Relaxed structures: MnPd11

In MnPd11, the spins of the Mn atoms were started parallel, alternating in sign from one plane of Mn to the next, or absent. Indices refer to the conventional cell of the ordered crystal (Immm). On the cubic axes of the simpler crystal in which Mn and Pd aren't told apart, (001) is of the type {100} and (110) is of the type {210}. The atoms, the lattice and the sizes of the moments relaxed in each state.

MnPd11 (Immm), spins ferromagnetic, relaxed in PBEsol:
{"group": "Immm", "cell": {"a": 3.865, "b": 7.747, "c": 11.599}, "sites": [["Mn", "2a", 0, 0, 0], ["Pd", "2d", 0, 0.5, 0], ["Pd", "4h", 0, 0.2558, 0.5], ["Pd", "4i", 0, 0, 0.3357], ["Pd", "4j", 0, 0.5, 0.3346], ["Pd", "8l", 0, 0.2471, 0.1658]]}

MnPd11 (Immm), spins alternating (001) planes, relaxed in PBEsol:
{"group": "Immm", "cell": {"a": 3.856, "b": 7.737, "c": 11.634}, "sites": [["Mn", "2a", 0, 0, 0], ["Pd", "2d", 0, 0.5, 0], ["Pd", "4h", 0, 0.2556, 0.5], ["Pd", "4i", 0, 0, 0.3355], ["Pd", "4j", 0, 0.5, 0.3347], ["Pd", "8l", 0, 0.2473, 0.1658]]}

MnPd11 (started in Immm), spins alternating (110) planes, relaxed in PBEsol:
{"group": "C2/m", "cell": {"a": 8.644, "b": 11.629, "c": 3.857, "beta": 116.46}, "sites": [["Mn", "2a", 0, 0, 0], ["Pd", "2d", 0, 0.5, 0.5], ["Pd", "4g", 0, 0.3358, 0], ["Pd", "4h", 0, 0.1656, 0.5], ["Pd", "4i", 0.2436, 0, 0.7436], ["Pd", "8j", 0.2471, 0.1657, 0.2472]]}

MnPd11 (Immm), no spin, relaxed in PBEsol:
{"group": "Immm", "cell": {"a": 3.834, "b": 7.685, "c": 11.581}, "sites": [["Mn", "2a", 0, 0, 0], ["Pd", "2d", 0, 0.5, 0], ["Pd", "4h", 0, 0.26, 0.5], ["Pd", "4i", 0, 0, 0.3343], ["Pd", "4j", 0, 0.5, 0.3358], ["Pd", "8l", 0, 0.2451, 0.1638]]}
